Relaxed crystal structures

PdO2 (P-3m1), relaxed in optB86b-vdW:
{"group": "P-3m1", "cell": {"a": 3.074, "c": 4.205}, "sites": [["Pd", "1a", 0, 0, 0], ["O", "2d", "1/3", "2/3", 0.2316]]}

Tl2O (P-3m1), relaxed in optB86b-vdW:
{"group": "P-3m1", "cell": {"a": 3.561, "c": 6.38}, "sites": [["O", "1a", 0, 0, 0], ["Tl", "2d", "1/3", "2/3", 0.2363]]}

RuBr2 (P-3m1), relaxed in optB86b-vdW:
{"group": "P-3m1", "cell": {"a": 3.755, "c": 5.614}, "sites": [["Ru", "1a", 0, 0, 0], ["Br", "2d", "1/3", "2/3", 0.2341]]}

Cs2O (P-3m1), relaxed in optB86b-vdW:
{"group": "P-3m1", "cell": {"a": 4.114, "c": 6.724}, "sites": [["O", "1a", 0, 0, 0], ["Cs", "2d", "1/3", "2/3", 0.2284]]}

TeS2 (P-3m1), relaxed in optB86b-vdW:
{"group": "P-3m1", "cell": {"a": 3.814, "c": 5.794}, "sites": [["Te", "1a", 0, 0, 0], ["S", "2d", "1/3", "2/3", 0.27]]}

SiSe2 (P-3m1), relaxed in optB86b-vdW:
{"group": "P-3m1", "cell": {"a": 3.501, "c": 6.133}, "sites": [["Si", "1a", 0, 0, 0], ["Se", "2d", "1/3", "2/3", 0.2353]]}
